Relaxed point defects in GaAl4P5 (Cmc21)

Each is one defect in a periodic cell, named by the atoms that it adds and removes. Nearby atoms may have rearranged, and its site needn't be the most stable one. Unless it was free, the lattice is the bulk crystal's, which may come from another functional.

Be in place of one Al atom (Al31BeGa8P40, charge +1), loosely relaxed in r2SCAN:
80
Lattice="-9.6546 -3.344 6.3518 9.6546 3.344 6.3518 -9.6546 10.0319 0" pbc="T T T"
P -11.537 8.845 2.268
P -3.883 2.203 2.367
P -9.64 5.579 2.393
P -5.774 5.574 2.386
P -1.943 5.576 2.392
P -7.721 8.905 2.394
P -3.845 8.943 2.38
P -0.073 2.174 2.456
Al -13.483 7.862 3.108
Al -2.034 0.957 3.157
Al -5.836 1.125 3.159
Al 1.921 1.108 3.154
Al -3.853 4.429 3.18
Ga -0.018 4.433 3.163
Al -7.716 4.467 3.178
Ga -9.644 7.792 3.228
Al -5.782 7.805 3.178
Al -1.909 7.811 3.181
P -2.515 0.358 5.472
P 1.974 1.063 5.541
P -5.966 1.169 5.53
P -11.54 4.503 5.547
P -0.001 4.481 5.549
P -13.341 8.335 5.467
P -3.846 11.141 5.525
P 0.034 11.137 5.547
P -7.717 -2.218 5.581
P -9.715 1.119 5.588
P -3.819 4.336 5.56
P -7.715 4.476 5.552
P 3.856 4.464 5.55
P -15.375 4.575 5.557
P -9.683 7.822 5.598
P -5.753 7.772 5.56
P -1.919 7.785 5.563
P 1.951 7.856 5.561
Al 3.903 2.237 6.346
Al 5.798 5.574 6.34
Al -1.9 12.251 6.277
Ga -9.683 -1.118 6.396
Al -5.826 -1.014 6.353
Al -3.985 2.079 6.363
Al -11.627 2.256 6.367
Al -7.827 2.277 6.376
Al -5.752 5.524 6.35
Al -17.368 5.582 6.37
Al -13.402 5.63 6.387
Ga -9.606 5.613 6.365
Al -1.952 5.552 6.378
Al 1.955 5.624 6.354
Al -7.713 8.85 6.37
Al -3.841 8.92 6.361
Ga 0.002 8.925 6.375
Al 3.892 8.979 6.363
Ga 0.402 2.423 6.52
Be -11.326 8.774 6.548
P -5.799 -1.115 8.722
P -7.748 2.222 8.746
P -3.869 2.207 8.725
P 3.849 2.235 8.719
P -9.637 5.567 8.736
P -5.785 5.569 8.733
P -1.947 5.58 8.746
P 1.898 5.586 8.722
P -11.542 8.88 8.668
P -7.716 8.906 8.738
P 0.009 2.235 8.782
P -3.855 8.941 8.751
Al -5.807 1.109 9.526
Al -1.946 1.057 9.483
Al -3.867 4.446 9.528
Al -7.719 4.459 9.536
Al -13.487 7.832 9.503
Ga -9.646 7.788 9.537
Al -5.779 7.81 9.525
Al -1.919 7.822 9.522
Al 1.951 1.089 9.554
Ga -0.022 4.491 9.568
P -1.926 1.113 11.867
P -3.876 4.47 11.904

Be in place of one Al atom (Al71BeGa18P90, charge -1), relaxed in r2SCAN:
180
Lattice="9.6546 10.0319 -6.3518 -9.6546 10.0319 6.3518 9.6546 -3.344 12.7037" pbc="T T T"
P 7.727 8.916 -3.974
Al 5.799 7.793 -3.173
Al 7.729 11.145 -3.175
P 3.862 4.455 -0.795
P 1.926 7.802 -0.798
P 5.797 7.778 -0.796
P 9.646 7.778 -0.79
P 3.863 11.141 -0.796
P 7.725 11.142 -0.795
P 1.932 14.489 -0.795
P 5.79 14.492 -0.798
Ga 0.016 2.228 0.006
Al 5.836 5.524 -0.015
Al 1.937 5.569 0
Ga 0.001 8.923 0.019
Al 3.867 8.903 -0.001
Al 7.723 8.905 -0.005
Al 11.575 8.902 -0.005
Al 1.93 12.258 0.013
Al 5.794 12.261 0
Ga 0 15.604 0.017
Al 3.862 15.616 0.001
P 0.003 2.232 2.384
P 3.869 2.225 2.374
P -1.927 5.576 2.379
P 1.93 5.578 2.378
P 5.798 5.567 2.372
P 9.646 5.567 2.376
P -0.001 8.935 2.393
P 3.864 8.913 2.377
P 7.727 8.916 2.376
P 11.582 8.915 2.376
P -1.93 12.261 2.366
P 1.916 12.256 2.389
P 5.789 12.259 2.379
P 9.654 12.266 2.382
P -0.01 15.599 2.392
P 3.863 15.605 2.379
P 1.927 18.948 2.38
Al 7.724 4.41 3.145
Al 1.94 1.118 3.172
Al -3.857 4.46 3.176
Ga 0.006 4.461 3.181
Al 3.865 4.454 3.163
Al -1.928 7.81 3.184
Al 1.924 7.81 3.18
Al 5.797 7.79 3.168
Ga 9.653 7.786 3.174
Al 13.516 7.8 3.169
Al 3.85 11.144 3.177
Al 7.723 11.146 3.174
Al 11.583 11.146 3.17
Al -3.84 11.158 3.235
Ga -0.024 11.158 3.248
Al -1.93 14.467 3.234
Al 1.927 14.489 3.183
Al 5.797 14.492 3.173
Ga 0.001 17.825 3.187
Al 3.867 17.84 3.17
P 5.797 1.119 5.537
P 7.725 4.449 5.539
P 3.856 4.459 5.548
P 11.582 4.455 5.549
P 5.789 7.8 5.55
P 1.925 1.106 5.553
P 0 4.459 5.56
P -5.777 7.816 5.557
P -1.927 7.807 5.558
P 1.909 7.817 5.556
P 9.655 7.797 5.555
P 13.523 7.801 5.55
P 17.387 7.802 5.555
P -7.706 11.148 5.557
P 3.84 11.148 5.554
P 7.719 11.146 5.554
P 11.581 11.145 5.551
P -3.75 11.213 5.598
P -0.119 11.217 5.609
P -1.932 14.349 5.598
P 1.921 14.486 5.558
P 5.788 14.488 5.554
P 3.862 17.834 5.551
Al 5.794 -1.107 6.34
Al 3.862 2.226 6.34
Al -1.931 5.582 6.349
Al 1.927 5.585 6.347
Al 5.797 5.566 6.339
Ga 9.649 5.567 6.35
Al 13.512 5.569 6.349
Al 3.851 8.917 6.342
Al 7.723 8.912 6.346
Al 11.586 8.913 6.348
Al -3.842 8.978 6.336
Ga -0.017 8.986 6.344
Al -5.735 12.244 6.338
Al 1.871 12.245 6.341
Al 5.777 12.257 6.348
Ga -0.053 15.557 6.341
Al 3.848 15.601 6.346
Al 7.719 15.608 6.348
Ga 0.001 2.231 6.354
Al 7.724 2.227 6.351
Al -7.716 8.918 6.351
Al 15.455 8.918 6.351
Be -1.931 12.256 6.361
Ga 9.65 12.263 6.357
P -1.928 12.262 8.602
P 5.793 -1.113 8.724
P 3.863 2.23 8.725
P 7.729 2.232 8.733
P 11.586 2.229 8.73
P -1.927 5.578 8.729
P 1.929 5.579 8.728
P 5.793 5.573 8.722
P 9.656 5.575 8.731
P 13.522 5.571 8.728
P -3.863 8.925 8.723
P 0 8.931 8.729
P 3.864 8.917 8.724
P 7.729 8.918 8.724
P 11.587 8.919 8.728
P 15.449 8.917 8.73
P 1.922 12.257 8.727
P 5.789 12.26 8.728
P 9.654 12.264 8.734
P 3.861 15.603 8.727
P 7.728 15.606 8.729
Al 7.727 -2.226 9.527
Al 5.797 1.116 9.524
Ga 9.659 1.114 9.534
Al 13.52 1.111 9.534
Ga 0.001 4.463 9.531
Al 3.859 4.461 9.523
Al 7.725 4.463 9.528
Al 11.586 4.459 9.527
Al -1.928 7.818 9.516
Al 1.922 7.815 9.522
Al 5.795 7.803 9.523
Ga 9.658 7.801 9.533
Al 13.516 7.8 9.529
Al 3.849 11.148 9.524
Al 7.722 11.148 9.529
Al 11.586 11.149 9.531
Al -3.816 11.171 9.494
Ga -0.047 11.174 9.503
Al 1.921 14.486 9.516
Al 5.794 14.49 9.525
Ga 9.66 14.492 9.536
P 5.792 1.117 11.904
P 9.656 1.112 11.911
P -0.003 4.458 11.91
P 3.864 4.461 11.904
P 7.726 4.462 11.908
P -1.927 7.806 11.902
P 1.928 7.805 11.904
P 5.791 7.802 11.899
P 9.658 7.8 11.908
P -0.006 11.15 11.897
P 3.864 11.146 11.906
P 7.728 11.144 11.905
P 5.793 14.488 11.905
P 9.66 14.487 11.913
Al 3.858 2.23 12.703
Al 7.728 2.231 12.705
Al 1.928 5.575 12.702
Al 5.796 5.578 12.713
Ga 0 8.928 12.706
Al 3.862 8.917 12.711
Al 7.726 8.913 12.708
Al 1.925 12.255 12.7
Al 5.798 12.257 12.712
Al 7.727 15.602 12.704
P 3.864 2.232 15.082
P 1.932 5.575 15.081
P 5.794 5.584 15.089
P 0.003 8.918 15.087
P 3.875 8.911 15.088
P 5.802 12.253 15.088
Al 3.868 4.465 15.885
Al 1.939 7.807 15.884
